Relaxed structures from a DFT study of the fcc Cu(111) / fcc Rh(111) junction

They can include metastable forms and reference structures, such as a clean host or a free molecule. Learned potentials proposed many of the starting structures, and made any amorphous part.

The stack (Cu65Rh60), relaxed in r2SCAN under constraints:
125
Lattice="9.2129 0 0 -4.6064 7.9786 0 0 0 33" pbc="T T F"
Cu 5.315 0.205 6.5
Cu 2.835 0.818 6.5
Cu 0.354 1.432 6.5
Cu 7.087 2.046 6.5
Cu 4.606 2.66 6.5
Cu 2.126 3.273 6.5
Cu -0.354 3.887 6.5
Cu 6.378 4.501 6.5
Cu 3.898 5.114 6.5
Cu 1.417 5.728 6.5
Cu -1.063 6.342 6.5
Cu -3.543 6.956 6.5
Cu 3.189 7.569 6.5
Cu 1.417 0.409 8.549
Cu 8.15 1.023 8.549
Cu 5.669 1.637 8.549
Cu 3.189 2.25 8.549
Cu 0.709 2.864 8.549
Cu -1.772 3.478 8.549
Cu 4.961 4.092 8.549
Cu 2.48 4.705 8.549
Cu 0 5.319 8.549
Cu -2.48 5.933 8.549
Cu 4.252 6.547 8.549
Cu 1.772 7.16 8.549
Cu -0.709 7.774 8.549
Cu 0.015 0.009 10.6
Cu 6.732 0.616 10.586
Cu 4.234 1.246 10.578
Cu 1.759 1.863 10.6
Cu -0.72 2.448 10.602
Cu 6.011 3.064 10.593
Cu 3.533 3.703 10.593
Cu 1.053 4.306 10.589
Cu -1.426 4.897 10.58
Cu 5.325 5.529 10.593
Cu 2.849 6.152 10.58
Cu 0.351 6.758 10.569
Cu -2.125 7.375 10.586
Cu 5.274 0.231 12.588
Cu 2.805 0.84 12.632
Cu 4.561 2.688 12.641
Cu -0.358 3.866 12.641
Cu 6.374 4.468 12.645
Cu 3.927 5.147 12.645
Cu 1.451 5.767 12.594
Cu -1.059 6.303 12.59
Cu 3.218 7.598 12.634
Cu 0.354 1.442 12.682
Cu 7.051 2.033 12.66
Cu 2.115 3.323 12.663
Cu -3.509 6.946 12.658
Cu 0.146 5.308 14.603
Cu 1.738 7.318 14.594
Cu -0.798 7.676 14.585
Cu 1.385 0.35 14.725
Cu 8.106 1.1 14.728
Cu 5.49 1.664 14.682
Cu 3.1 2.239 14.702
Cu 0.763 2.88 14.733
Cu -1.737 3.44 14.707
Cu 4.947 4.102 14.739
Cu 2.567 4.851 14.694
Cu -2.406 5.795 14.69
Cu 4.277 6.623 14.707
Rh 8.772 0.078 16.929
Rh 6.49 1.408 16.927
Rh 1.852 1.465 16.929
Rh -0.488 2.752 16.928
Rh 4.178 2.767 16.917
Rh 1.803 4.071 16.925
Rh 6.433 4.115 16.916
Rh -0.515 5.438 16.95
Rh 4.13 5.396 16.917
Rh -2.77 6.795 16.927
Rh 4.18 0.137 16.955
Rh 1.844 6.699 16.952
Rh 1.072 0.11 19.133
Rh 5.692 0.096 19.114
Rh 3.377 1.437 19.12
Rh 7.99 1.426 19.134
Rh 1.065 2.756 19.134
Rh 5.688 2.758 19.113
Rh -1.236 4.087 19.12
Rh 3.37 4.084 19.114
Rh 1.06 5.409 19.117
Rh 5.676 5.427 19.114
Rh 3.378 6.745 19.119
Rh -1.234 6.763 19.114
Rh 2.609 0.102 21.339
Rh 7.214 0.098 21.339
Rh 0.304 1.43 21.349
Rh 4.914 1.429 21.332
Rh 2.609 2.759 21.338
Rh 7.214 2.761 21.338
Rh 0.302 4.09 21.34
Rh 4.911 4.089 21.327
Rh -2 5.422 21.332
Rh 2.606 5.417 21.332
Rh 0.304 6.749 21.332
Rh 4.909 6.748 21.336
Rh 4.143 0.1 23.525
Rh 8.749 0.1 23.525
Rh 1.839 1.43 23.525
Rh 6.446 1.43 23.525
Rh -0.464 2.76 23.525
Rh 4.143 2.76 23.525
Rh 1.839 4.09 23.525
Rh 6.446 4.09 23.525
Rh -0.464 5.419 23.525
Rh 4.143 5.419 23.525
Rh -2.767 6.749 23.525
Rh 1.839 6.749 23.525
Rh 1.072 0.1 25.732
Rh 5.678 0.1 25.732
Rh 3.375 1.43 25.732
Rh 7.981 1.43 25.732
Rh 1.072 2.76 25.732
Rh 5.678 2.76 25.732
Rh -1.232 4.09 25.732
Rh 3.375 4.09 25.732
Rh 1.072 5.419 25.732
Rh 5.678 5.419 25.732
Rh -1.232 6.749 25.732
Rh 3.375 6.749 25.732

The stack (Cu65Rh60), relaxed in r2SCAN under constraints:
125
Lattice="9.2129 0 0 -4.6064 7.9786 0 0 0 33" pbc="T T F"
Cu 5.315 0.205 6.5
Cu 2.835 0.818 6.5
Cu 0.354 1.432 6.5
Cu 7.087 2.046 6.5
Cu 4.606 2.66 6.5
Cu 2.126 3.273 6.5
Cu -0.354 3.887 6.5
Cu 6.378 4.501 6.5
Cu 3.898 5.114 6.5
Cu 1.417 5.728 6.5
Cu -1.063 6.342 6.5
Cu -3.543 6.956 6.5
Cu 3.189 7.569 6.5
Cu 1.417 0.409 8.549
Cu 8.15 1.023 8.549
Cu 5.669 1.637 8.549
Cu 3.189 2.25 8.549
Cu 0.709 2.864 8.549
Cu -1.772 3.478 8.549
Cu 4.961 4.092 8.549
Cu 2.48 4.705 8.549
Cu 0 5.319 8.549
Cu -2.48 5.933 8.549
Cu 4.252 6.547 8.549
Cu 1.772 7.16 8.549
Cu -0.709 7.774 8.549
Cu 0.007 0.014 10.591
Cu 6.735 0.626 10.576
Cu 4.247 1.227 10.572
Cu 1.783 1.849 10.595
Cu -0.691 2.463 10.588
Cu 6.017 3.077 10.574
Cu 3.53 3.704 10.584
Cu 1.06 4.306 10.607
Cu -1.427 4.902 10.598
Cu 5.298 5.535 10.589
Cu 2.82 6.16 10.596
Cu 0.34 6.745 10.591
Cu -2.132 7.354 10.589
Cu 5.331 0.199 12.594
Cu 2.847 0.772 12.622
Cu 7.108 2.085 12.594
Cu 4.575 2.666 12.584
Cu 6.324 4.514 12.629
Cu 3.856 5.156 12.646
Cu 3.213 7.621 12.636
Cu 0.397 1.447 12.654
Cu 2.13 3.28 12.663
Cu -0.353 3.892 12.671
Cu 1.407 5.751 12.673
Cu -1.081 6.307 12.655
Cu -3.554 6.959 12.65
Cu 5.686 1.68 14.542
Cu 3.178 2.094 14.648
Cu 4.782 4.057 14.65
Cu 1.46 0.359 14.726
Cu 8.187 1.189 14.677
Cu 0.7 2.892 14.729
Cu -1.887 3.594 14.67
Cu 2.428 4.678 14.726
Cu 0.027 5.326 14.739
Cu -2.552 5.926 14.72
Cu 4.239 6.602 14.728
Cu 1.896 7.251 14.677
Cu -0.578 7.686 14.657
Rh 7.892 0.199 16.925
Rh 3.27 0.286 16.928
Rh 1.002 1.577 16.923
Rh -1.267 2.855 16.934
Rh 3.33 2.963 16.936
Rh 1.01 4.24 16.93
Rh 5.667 4.239 16.933
Rh -1.3 5.556 16.924
Rh 3.32 5.574 16.924
Rh -3.598 6.9 16.917
Rh 0.948 6.884 16.928
Rh 5.602 1.565 16.974
Rh 0.233 0.243 19.115
Rh 4.833 0.239 19.117
Rh 2.537 1.589 19.118
Rh 7.147 1.565 19.114
Rh 0.241 2.904 19.132
Rh 4.848 2.909 19.112
Rh -2.052 4.227 19.124
Rh 2.537 4.239 19.133
Rh 0.233 5.557 19.135
Rh 4.848 5.561 19.114
Rh -2.066 6.895 19.114
Rh 2.528 6.883 19.12
Rh 1.771 0.245 21.329
Rh 6.376 0.242 21.334
Rh -0.534 1.57 21.336
Rh 4.074 1.575 21.332
Rh 1.772 2.904 21.343
Rh 6.379 2.901 21.334
Rh -0.532 4.231 21.346
Rh 4.078 4.232 21.336
Rh -2.833 5.562 21.332
Rh 1.771 5.562 21.345
Rh -0.533 6.894 21.338
Rh 4.075 6.89 21.33
Rh 3.307 0.243 23.525
Rh 7.913 0.243 23.525
Rh 1.004 1.573 23.525
Rh 5.61 1.573 23.525
Rh -1.3 2.903 23.525
Rh 3.307 2.903 23.525
Rh 1.004 4.233 23.525
Rh 5.61 4.233 23.525
Rh -1.3 5.562 23.525
Rh 3.307 5.562 23.525
Rh -3.603 6.892 23.525
Rh 1.004 6.892 23.525
Rh 0.236 0.243 25.732
Rh 4.842 0.243 25.732
Rh 2.539 1.573 25.732
Rh 7.145 1.573 25.732
Rh 0.236 2.903 25.732
Rh 4.842 2.903 25.732
Rh -2.067 4.233 25.732
Rh 2.539 4.233 25.732
Rh 0.236 5.562 25.732
Rh 4.842 5.562 25.732
Rh -2.067 6.892 25.732
Rh 2.539 6.892 25.732

The stack (Cu65Rh60), relaxed in r2SCAN under constraints:
125
Lattice="9.2129 0 0 -4.6064 7.9786 0 0 0 33" pbc="T T F"
Cu 5.315 0.205 6.5
Cu 2.835 0.818 6.5
Cu 0.354 1.432 6.5
Cu 7.087 2.046 6.5
Cu 4.606 2.66 6.5
Cu 2.126 3.273 6.5
Cu -0.354 3.887 6.5
Cu 6.378 4.501 6.5
Cu 3.898 5.114 6.5
Cu 1.417 5.728 6.5
Cu -1.063 6.342 6.5
Cu -3.543 6.956 6.5
Cu 3.189 7.569 6.5
Cu 1.417 0.409 8.549
Cu 8.15 1.023 8.549
Cu 5.669 1.637 8.549
Cu 3.189 2.25 8.549
Cu 0.709 2.864 8.549
Cu -1.772 3.478 8.549
Cu 4.961 4.092 8.549
Cu 2.48 4.705 8.549
Cu 0 5.319 8.549
Cu -2.48 5.933 8.549
Cu 4.252 6.547 8.549
Cu 1.772 7.16 8.549
Cu -0.709 7.774 8.549
Cu 6.728 0.612 10.597
Cu 4.262 1.24 10.593
Cu 1.782 1.85 10.575
Cu -0.718 2.447 10.578
Cu 6.018 3.073 10.592
Cu 3.547 3.703 10.582
Cu 1.047 4.314 10.577
Cu -1.434 4.917 10.585
Cu 5.312 5.532 10.588
Cu 2.827 6.151 10.592
Cu 0.344 6.765 10.596
Cu -2.121 7.37 10.588
Cu 4.608 7.973 10.585
Cu 2.865 0.813 12.627
Cu 0.387 1.425 12.596
Cu 7.053 2.041 12.645
Cu 2.119 3.325 12.589
Cu -0.397 3.864 12.6
Cu 6.345 4.496 12.65
Cu 3.899 5.171 12.644
Cu 1.414 5.759 12.642
Cu -3.504 6.95 12.644
Cu 5.313 0.211 12.681
Cu 4.572 2.692 12.656
Cu -1.058 6.311 12.661
Cu 3.216 7.603 12.665
Cu 1.87 1.936 14.584
Cu -0.677 2.304 14.618
Cu 0.915 4.299 14.606
Cu 6.76 0.566 14.741
Cu 4.291 1.319 14.724
Cu 5.993 3.037 14.717
Cu 3.46 3.849 14.684
Cu -1.499 4.786 14.708
Cu 5.322 5.545 14.745
Cu 2.776 6.196 14.71
Cu 0.299 6.747 14.734
Cu -2.032 7.393 14.708
Cu -4.438 7.962 14.693
Rh 3.794 0.261 16.935
Rh 8.378 0.326 16.93
Rh 6.094 1.643 16.933
Rh 3.817 2.908 16.935
Rh 6.127 4.306 16.921
Rh -0.764 5.638 16.93
Rh 3.829 5.592 16.922
Rh -3.135 6.941 16.922
Rh 1.535 6.955 16.933
Rh 1.47 1.601 16.964
Rh -0.799 3.013 16.952
Rh 1.561 4.279 16.957
Rh 2.272 0.294 19.123
Rh 6.875 0.303 19.14
Rh -0.042 1.635 19.122
Rh 4.58 1.618 19.137
Rh 2.278 2.947 19.118
Rh 6.88 2.962 19.124
Rh -0.015 4.3 19.122
Rh 4.581 4.28 19.118
Rh -2.327 5.623 19.119
Rh 2.282 5.623 19.128
Rh -0.02 6.952 19.138
Rh 4.569 6.951 19.119
Rh 0.738 0.301 21.337
Rh 3.042 1.628 21.343
Rh 7.65 1.632 21.345
Rh 0.741 2.96 21.337
Rh 5.348 2.96 21.341
Rh -1.561 4.292 21.337
Rh 3.045 4.286 21.337
Rh 0.742 5.619 21.345
Rh 5.347 5.619 21.332
Rh -1.565 6.95 21.342
Rh 3.044 6.948 21.345
Rh 5.347 0.3 21.354
Rh 3.812 0.3 23.53
Rh 8.418 0.3 23.53
Rh 1.508 1.63 23.53
Rh 6.115 1.63 23.53
Rh -0.795 2.96 23.53
Rh 3.812 2.96 23.53
Rh 1.508 4.29 23.53
Rh 6.115 4.29 23.53
Rh -0.795 5.62 23.53
Rh 3.812 5.62 23.53
Rh -3.098 6.949 23.53
Rh 1.508 6.949 23.53
Rh 2.276 0.3 25.737
Rh 6.883 0.3 25.737
Rh -0.027 1.63 25.737
Rh 4.579 1.63 25.737
Rh 2.276 2.96 25.737
Rh 6.883 2.96 25.737
Rh -0.027 4.29 25.737
Rh 4.579 4.29 25.737
Rh -2.33 5.62 25.737
Rh 2.276 5.62 25.737
Rh -0.027 6.949 25.737
Rh 4.579 6.949 25.737

The stack (Cu64Rh60), relaxed in r2SCAN under constraints:
124
Lattice="9.2129 0 0 -4.6064 7.9786 0 0 0 33" pbc="T T F"
Cu 5.315 0.205 6.5
Cu 2.835 0.818 6.5
Cu 0.354 1.432 6.5
Cu 7.087 2.046 6.5
Cu 4.606 2.66 6.5
Cu 2.126 3.273 6.5
Cu -0.354 3.887 6.5
Cu 6.378 4.501 6.5
Cu 3.898 5.114 6.5
Cu 1.417 5.728 6.5
Cu -1.063 6.342 6.5
Cu -3.543 6.956 6.5
Cu 3.189 7.569 6.5
Cu 1.417 0.409 8.549
Cu 8.15 1.023 8.549
Cu 5.669 1.637 8.549
Cu 3.189 2.25 8.549
Cu 0.709 2.864 8.549
Cu -1.772 3.478 8.549
Cu 4.961 4.092 8.549
Cu 2.48 4.705 8.549
Cu 0 5.319 8.549
Cu -2.48 5.933 8.549
Cu 4.252 6.547 8.549
Cu 1.772 7.16 8.549
Cu -0.709 7.774 8.549
Cu 0.021 0.02 10.601
Cu 6.718 0.64 10.564
Cu 4.211 1.244 10.567
Cu 1.762 1.85 10.612
Cu -0.724 2.456 10.612
Cu 5.985 3.081 10.587
Cu 3.527 3.717 10.601
Cu 1.067 4.298 10.599
Cu -1.425 4.879 10.59
Cu 5.325 5.533 10.592
Cu 2.866 6.175 10.573
Cu 0.358 6.73 10.553
Cu -2.115 7.344 10.591
Cu 5.234 0.186 12.517
Cu 2.773 0.719 12.649
Cu 6.973 2.113 12.639
Cu 4.507 2.638 12.644
Cu 1.551 5.777 12.589
Cu -0.989 6.23 12.616
Cu 3.17 7.727 12.614
Cu 0.325 1.482 12.684
Cu 2.151 3.265 12.673
Cu -0.286 3.887 12.67
Cu 6.357 4.49 12.669
Cu 3.94 5.193 12.662
Cu -3.532 6.947 12.661
Cu 0.925 0.282 14.734
Cu 7.902 1.503 14.734
Cu 3.278 1.719 14.74
Cu 0.85 2.936 14.731
Cu 5.625 2.953 14.738
Cu 3.16 4.227 14.739
Cu -1.467 4.326 14.738
Cu 5.466 5.589 14.735
Cu 3.145 6.749 14.747
Cu 5.606 0.302 14.799
Cu 0.714 5.597 14.757
Cu -1.461 7.087 14.751
Rh 3.969 0.292 16.882
Rh 8.57 0.259 16.872
Rh 1.664 1.613 16.865
Rh 6.28 1.616 16.89
Rh -0.65 2.94 16.865
Rh 3.976 2.946 16.882
Rh 1.651 4.271 16.868
Rh 6.264 4.274 16.887
Rh -0.665 5.609 16.89
Rh 3.963 5.586 16.888
Rh -2.953 6.926 16.88
Rh 1.655 6.916 16.888
Rh 0.89 0.279 19.07
Rh 5.498 0.277 19.076
Rh 3.192 1.608 19.072
Rh 7.804 1.605 19.072
Rh 0.89 2.936 19.065
Rh 5.498 2.936 19.081
Rh -1.412 4.264 19.078
Rh 3.19 4.264 19.077
Rh 0.888 5.594 19.075
Rh 5.497 5.597 19.081
Rh -1.414 6.929 19.077
Rh 3.192 6.925 19.077
Rh 2.425 0.278 21.288
Rh 7.033 0.277 21.289
Rh 0.123 1.607 21.286
Rh 4.728 1.606 21.289
Rh 2.424 2.936 21.287
Rh 7.033 2.935 21.289
Rh 0.123 4.265 21.287
Rh 4.728 4.266 21.29
Rh -2.18 5.597 21.29
Rh 2.425 5.596 21.289
Rh 0.123 6.926 21.289
Rh 4.729 6.927 21.289
Rh 3.961 0.277 23.48
Rh 8.568 0.277 23.48
Rh 1.658 1.606 23.48
Rh 6.264 1.606 23.48
Rh -0.645 2.936 23.48
Rh 3.961 2.936 23.48
Rh 1.658 4.266 23.48
Rh 6.264 4.266 23.48
Rh -0.645 5.596 23.48
Rh 3.961 5.596 23.48
Rh -2.949 6.925 23.48
Rh 1.658 6.925 23.48
Rh 0.89 0.277 25.687
Rh 5.497 0.277 25.687
Rh 3.193 1.606 25.687
Rh 7.8 1.606 25.687
Rh 0.89 2.936 25.687
Rh 5.497 2.936 25.687
Rh -1.413 4.266 25.687
Rh 3.193 4.266 25.687
Rh 0.89 5.596 25.687
Rh 5.497 5.596 25.687
Rh -1.413 6.925 25.687
Rh 3.193 6.925 25.687

The stack (Cu64Rh60), relaxed in r2SCAN under constraints:
124
Lattice="9.2129 0 0 -4.6064 7.9786 0 0 0 33" pbc="T T F"
Cu 5.315 0.205 6.5
Cu 2.835 0.818 6.5
Cu 0.354 1.432 6.5
Cu 7.087 2.046 6.5
Cu 4.606 2.66 6.5
Cu 2.126 3.273 6.5
Cu -0.354 3.887 6.5
Cu 6.378 4.501 6.5
Cu 3.898 5.114 6.5
Cu 1.417 5.728 6.5
Cu -1.063 6.342 6.5
Cu -3.543 6.956 6.5
Cu 3.189 7.569 6.5
Cu 1.417 0.409 8.549
Cu 8.15 1.023 8.549
Cu 5.669 1.637 8.549
Cu 3.189 2.25 8.549
Cu 0.709 2.864 8.549
Cu -1.772 3.478 8.549
Cu 4.961 4.092 8.549
Cu 2.48 4.705 8.549
Cu 0 5.319 8.549
Cu -2.48 5.933 8.549
Cu 4.252 6.547 8.549
Cu 1.772 7.16 8.549
Cu -0.709 7.774 8.549
Cu 0.004 0.007 10.592
Cu 6.724 0.619 10.582
Cu 4.245 1.243 10.592
Cu 1.768 1.85 10.616
Cu -0.716 2.452 10.592
Cu 6.008 3.082 10.579
Cu 3.532 3.699 10.592
Cu 1.053 4.297 10.592
Cu -1.421 4.904 10.579
Cu 5.323 5.539 10.579
Cu 2.832 6.15 10.582
Cu 0.354 6.756 10.581
Cu -2.119 7.375 10.592
Cu 5.312 0.19 12.626
Cu 7.027 2.056 12.614
Cu 4.574 2.698 12.639
Cu -0.369 3.857 12.639
Cu 6.374 4.51 12.628
Cu 3.923 5.173 12.615
Cu 1.433 5.751 12.623
Cu -1.04 6.302 12.613
Cu -3.508 6.975 12.64
Cu 3.165 7.59 12.627
Cu 2.855 0.82 12.669
Cu 0.332 1.426 12.669
Cu 2.118 3.309 12.669
Cu 7.942 1.081 14.645
Cu 5.479 1.582 14.641
Cu 2.616 4.877 14.645
Cu 0.143 5.205 14.639
Cu 4.284 6.749 14.645
Cu -0.652 7.585 14.644
Cu 1.419 0.455 14.702
Cu 3.149 2.25 14.702
Cu 0.733 2.854 14.702
Cu -1.852 3.45 14.69
Cu 4.957 4.186 14.692
Cu -2.414 5.896 14.691
Rh 1.765 7.164 16.701
Rh 8.713 0.47 16.878
Rh 4.088 0.571 16.88
Rh 1.765 1.845 16.886
Rh 6.431 1.853 16.878
Rh -0.543 3.176 16.88
Rh 4.073 3.178 16.881
Rh 1.707 4.491 16.876
Rh 6.371 4.505 16.869
Rh 4.044 5.779 16.879
Rh -0.576 5.881 16.877
Rh -2.842 7.16 16.881
Rh 5.615 0.508 19.022
Rh 0.995 5.844 19.019
Rh 3.289 7.154 19.023
Rh 1 0.511 19.079
Rh 3.298 1.847 19.079
Rh 7.92 1.835 19.065
Rh 0.992 3.168 19.078
Rh 5.606 3.168 19.059
Rh -1.305 4.508 19.059
Rh 3.285 4.492 19.065
Rh 5.596 5.831 19.059
Rh -1.308 7.177 19.065
Rh 2.533 0.513 21.284
Rh 7.138 0.509 21.263
Rh 0.228 1.84 21.284
Rh 4.84 1.837 21.268
Rh 2.53 3.173 21.284
Rh 7.139 3.171 21.27
Rh 0.23 4.51 21.268
Rh 4.834 4.501 21.27
Rh -2.075 5.833 21.27
Rh 2.529 5.833 21.262
Rh 0.231 7.163 21.262
Rh 4.827 7.159 21.268
Rh 4.067 0.513 23.46
Rh 8.673 0.513 23.46
Rh 1.763 1.842 23.46
Rh 6.37 1.842 23.46
Rh -0.54 3.172 23.46
Rh 4.067 3.172 23.46
Rh 1.763 4.502 23.46
Rh 6.37 4.502 23.46
Rh -0.54 5.832 23.46
Rh 4.067 5.832 23.46
Rh -2.843 7.161 23.46
Rh 1.763 7.161 23.46
Rh 0.996 0.513 25.667
Rh 5.602 0.513 25.667
Rh 3.299 1.842 25.667
Rh 7.905 1.842 25.667
Rh 0.996 3.172 25.667
Rh 5.602 3.172 25.667
Rh -1.308 4.502 25.667
Rh 3.299 4.502 25.667
Rh 0.996 5.832 25.667
Rh 5.602 5.832 25.667
Rh -1.308 7.161 25.667
Rh 3.299 7.161 25.667

One of the parted halves (Cu65), relaxed in r2SCAN with the first 26 atoms held:
65
Lattice="9.2129 0 0 -4.6064 7.9786 0 0 0 33" pbc="T T F"
Cu 5.315 0.205 6.5
Cu 2.835 0.818 6.5
Cu 0.354 1.432 6.5
Cu 7.087 2.046 6.5
Cu 4.606 2.66 6.5
Cu 2.126 3.273 6.5
Cu -0.354 3.887 6.5
Cu 6.378 4.501 6.5
Cu 3.898 5.114 6.5
Cu 1.417 5.728 6.5
Cu -1.063 6.342 6.5
Cu -3.543 6.956 6.5
Cu 3.189 7.569 6.5
Cu 1.417 0.409 8.549
Cu 8.15 1.023 8.549
Cu 5.669 1.637 8.549
Cu 3.189 2.25 8.549
Cu 0.709 2.864 8.549
Cu -1.772 3.478 8.549
Cu 4.961 4.092 8.549
Cu 2.48 4.705 8.549
Cu 0 5.319 8.549
Cu -2.48 5.933 8.549
Cu 4.252 6.547 8.549
Cu 1.772 7.16 8.549
Cu -0.709 7.774 8.549
Cu 0.002 0 10.591
Cu 6.735 0.614 10.59
Cu 4.255 1.227 10.59
Cu 1.775 1.841 10.591
Cu -0.705 2.455 10.59
Cu 6.027 3.068 10.591
Cu 3.546 3.682 10.591
Cu 1.066 4.296 10.591
Cu -1.415 4.909 10.591
Cu 5.318 5.524 10.591
Cu 2.837 6.137 10.591
Cu 0.357 6.751 10.591
Cu -2.124 7.365 10.591
Cu 5.322 0.205 12.633
Cu 2.842 0.817 12.633
Cu 0.362 1.433 12.633
Cu 7.093 2.045 12.633
Cu 4.612 2.66 12.633
Cu 2.132 3.273 12.633
Cu -0.349 3.887 12.633
Cu 6.384 4.5 12.634
Cu 3.904 5.114 12.634
Cu 1.423 5.728 12.634
Cu -1.057 6.342 12.634
Cu -3.538 6.956 12.634
Cu 3.195 7.569 12.634
Cu 1.424 0.409 14.657
Cu 8.157 1.022 14.657
Cu 5.676 1.637 14.657
Cu 3.197 2.25 14.656
Cu 0.715 2.864 14.656
Cu -1.764 3.478 14.657
Cu 4.968 4.091 14.658
Cu 2.487 4.705 14.657
Cu 0.007 5.32 14.658
Cu -2.474 5.932 14.657
Cu 4.259 6.546 14.658
Cu 1.779 7.16 14.657
Cu -0.702 7.774 14.658

One of the parted halves (Rh60), relaxed in r2SCAN with the first 24 atoms held:
60
Lattice="9.2129 0 0 -4.6064 7.9786 0 0 0 33" pbc="T T F"
Rh 3.307 0.243 23.525
Rh 7.913 0.243 23.525
Rh 1.004 1.573 23.525
Rh 5.61 1.573 23.525
Rh -1.3 2.903 23.525
Rh 3.307 2.903 23.525
Rh 1.004 4.233 23.525
Rh 5.61 4.233 23.525
Rh -1.3 5.562 23.525
Rh 3.307 5.562 23.525
Rh -3.603 6.892 23.525
Rh 1.004 6.892 23.525
Rh 0.236 0.243 25.732
Rh 4.842 0.243 25.732
Rh 2.539 1.573 25.732
Rh 7.145 1.573 25.732
Rh 0.236 2.903 25.732
Rh 4.842 2.903 25.732
Rh -2.067 4.233 25.732
Rh 2.539 4.233 25.732
Rh 0.236 5.562 25.732
Rh 4.842 5.562 25.732
Rh -2.067 6.892 25.732
Rh 2.539 6.892 25.732
Rh 3.309 0.247 16.955
Rh 7.916 0.247 16.955
Rh 1.006 1.577 16.955
Rh 5.613 1.577 16.955
Rh -1.297 2.907 16.955
Rh 3.309 2.907 16.955
Rh 1.006 4.237 16.955
Rh 5.612 4.237 16.955
Rh -1.297 5.566 16.955
Rh 3.309 5.566 16.955
Rh -3.601 6.896 16.955
Rh 1.006 6.896 16.955
Rh 0.237 0.245 19.122
Rh 4.843 0.245 19.122
Rh 2.54 1.575 19.122
Rh 7.147 1.575 19.122
Rh 0.237 2.905 19.122
Rh 4.843 2.905 19.122
Rh -2.066 4.235 19.122
Rh 2.54 4.235 19.122
Rh 0.237 5.564 19.122
Rh 4.843 5.564 19.122
Rh -2.066 6.894 19.123
Rh 2.54 6.894 19.122
Rh 1.772 0.244 21.326
Rh 6.378 0.244 21.326
Rh -0.531 1.574 21.326
Rh 4.075 1.574 21.326
Rh 1.772 2.904 21.326
Rh 6.378 2.904 21.326
Rh -0.531 4.234 21.326
Rh 4.075 4.234 21.326
Rh -2.835 5.563 21.326
Rh 1.772 5.563 21.326
Rh -0.531 6.893 21.326
Rh 4.075 6.893 21.326
